Relaxed surfaces of TaZrB4 (Immm)

Miller indices refer to the conventional cell with roughly a = 3.1 Å, b = 5.4 Å, c = 6.8 Å. A slab's termination, or an adsorbate's site, needn't be the most stable one. Unless it was free, the lattice is the bulk crystal's, which may come from another functional.

A (011) slab (16 B, 4 Ta and 4 Zr atoms), relaxed in r2SCAN with the first 12 atoms held:
24
Lattice="3.1296 0 0 1.5648 4.3575 0 0 0 30.5555" pbc="T T F"
B 1.565 0.103 11.742
Ta 3.13 1.996 12.093
B 1.565 3.889 12.444
B 1.565 2.772 13.855
Zr 1.565 0.316 14.214
B 3.13 2.219 14.572
B 3.13 1.101 15.983
Ta 1.565 2.994 16.334
B 1.565 0.53 16.686
B 3.13 3.77 18.097
Zr 3.13 1.314 18.455
B 1.565 3.217 18.814
B 1.565 3.587 7.532
B 3.13 2.951 7.92
Ta 1.565 1.077 7.956
B 3.13 1.804 9.619
Zr 1.565 3.698 9.98
B 1.565 1.232 10.311
B 1.565 2.09 20.26
Ta 3.13 3.973 20.551
B 3.13 1.512 20.97
B 3.13 0.379 22.471
Zr 1.565 2.292 22.706
B 3.13 4.153 22.941

A (112) slab (20 B, 5 Ta and 5 Zr atoms), relaxed in r2SCAN:
30
Lattice="4.63 0 0 -2.104 5.886 0 0 0 24.204" pbc="T T F"
B -0.265 3.26 7.547
B 0.752 0.249 7.595
Zr 3.123 1.126 7.815
B 0.817 1.97 7.985
Ta 2.076 4.085 7.992
B -0.227 4.902 7.99
B 1.885 2.332 9.607
B 0.84 5.3 9.614
Ta 0.624 0.236 10.01
Zr -0.411 3.18 9.977
B 2.952 1.071 10.286
B 1.906 4.015 10.314
B 4.016 1.454 11.755
B 2.959 4.384 11.763
Ta 1.705 2.283 12.102
Zr 0.653 5.226 12.102
B 0.451 0.181 12.441
B -0.606 3.111 12.449
B 1.504 0.55 13.89
B 0.458 3.494 13.918
Zr 3.821 1.385 14.227
Ta 2.786 4.329 14.194
B 1.525 2.233 14.596
B 0.466 5.151 14.59
Ta 1.334 0.48 16.212
B 2.593 2.595 16.219
B 1.534 5.549 16.214
Zr 0.287 3.439 16.389
B 2.658 4.316 16.608
B 3.675 1.305 16.657

A (102) slab (36 B, 9 Ta and 9 Zr atoms), relaxed in r2SCAN:
54
Lattice="5.4109 0 0 0 9.2657 0 0 0 24.2383" pbc="T T F"
Zr 2.705 3.15 7.491
B 1.874 0.747 7.62
B 3.537 0.747 7.62
B 1.852 5.449 7.583
B 3.559 5.449 7.583
Ta 2.705 7.781 7.743
B 0.897 1.917 8.51
B 4.514 1.917 8.51
B 0.88 6.531 8.503
B 4.531 6.531 8.503
Zr 0 8.835 8.612
Ta 0 4.22 8.687
B 1.811 2.947 9.778
B 3.6 2.947 9.778
B 1.799 7.587 9.833
B 3.612 7.587 9.833
Ta 2.705 0.634 9.887
Zr 2.705 5.276 9.852
Zr 0 1.716 10.934
B 0.894 4.026 10.943
B 4.517 4.026 10.943
Ta 0 6.328 10.973
B 0.888 8.661 10.961
B 4.523 8.661 10.961
B 1.802 0.465 12.122
B 3.609 0.465 12.122
Ta 2.705 2.767 12.119
B 1.802 5.069 12.116
B 3.609 5.069 12.116
Zr 2.705 7.4 12.119
B 0.894 1.507 13.295
B 4.517 1.507 13.295
Zr 0 3.818 13.305
B 0.888 6.138 13.277
B 4.523 6.138 13.277
Ta 0 8.471 13.265
Zr 2.705 0.258 14.386
Ta 2.705 4.9 14.352
B 1.799 7.213 14.405
B 3.612 7.213 14.405
B 1.811 2.587 14.461
B 3.6 2.587 14.461
Ta 0 1.313 15.551
Zr 0 5.964 15.626
B 0.897 3.616 15.728
B 4.514 3.616 15.728
B 0.88 8.269 15.735
B 4.531 8.269 15.735
Ta 2.705 7.019 16.496
B 1.874 4.787 16.619
B 3.537 4.787 16.619
B 1.852 0.084 16.655
B 3.559 0.084 16.655
Zr 2.705 2.383 16.747

A (101) slab (40 B, 10 Ta and 10 Zr atoms), relaxed in r2SCAN:
60
Lattice="5.4109 0 0 0 7.5146 0 0 0 29.2265" pbc="T T F"
Zr 2.705 6.813 7.55
B 0.88 5.366 8.229
B 4.531 5.366 8.229
B 1.849 1.454 8.277
B 3.561 1.454 8.277
Ta 2.705 3.735 8.96
Ta 0 7.489 8.966
B 0.886 2.21 9.511
B 4.525 2.21 9.511
B 1.813 5.947 9.636
B 3.598 5.947 9.636
Zr 0 4.384 10.277
Zr 2.705 0.633 10.403
B 1.805 2.853 11.022
B 3.606 2.853 11.022
B 0.898 6.617 11.055
B 4.513 6.617 11.055
Ta 0 1.302 11.785
Ta 2.705 5.044 11.757
B 0.898 3.504 12.458
B 4.513 3.504 12.458
B 1.806 7.25 12.498
B 3.605 7.25 12.498
Zr 2.705 1.96 13.199
Zr 0 5.707 13.189
B 0.898 0.407 13.901
B 4.513 0.407 13.901
B 1.806 4.163 13.896
B 3.604 4.163 13.896
Ta 0 2.622 14.596
Ta 2.705 6.349 14.63
B 1.808 1.05 15.325
B 3.603 1.05 15.325
B 0.899 4.808 15.33
B 4.512 4.808 15.33
Zr 2.705 3.264 16.037
Zr 0 7.011 16.027
B 0.9 1.721 16.728
B 4.511 1.721 16.728
B 1.808 5.467 16.768
B 3.603 5.467 16.768
Ta 2.705 0.154 17.441
Ta 0 3.927 17.47
B 1.808 2.354 18.172
B 3.603 2.354 18.172
B 0.9 6.118 18.204
B 4.511 6.118 18.204
Zr 0 0.823 18.823
Zr 2.705 4.587 18.949
B 0.893 3.024 19.591
B 4.518 3.024 19.591
B 1.82 6.761 19.715
B 3.591 6.761 19.715
Ta 2.705 1.482 20.26
Ta 0 5.236 20.267
B 0.856 0.002 20.949
B 4.555 0.002 20.949
B 1.826 3.605 20.998
B 3.585 3.605 20.998
Zr 0 2.158 21.676
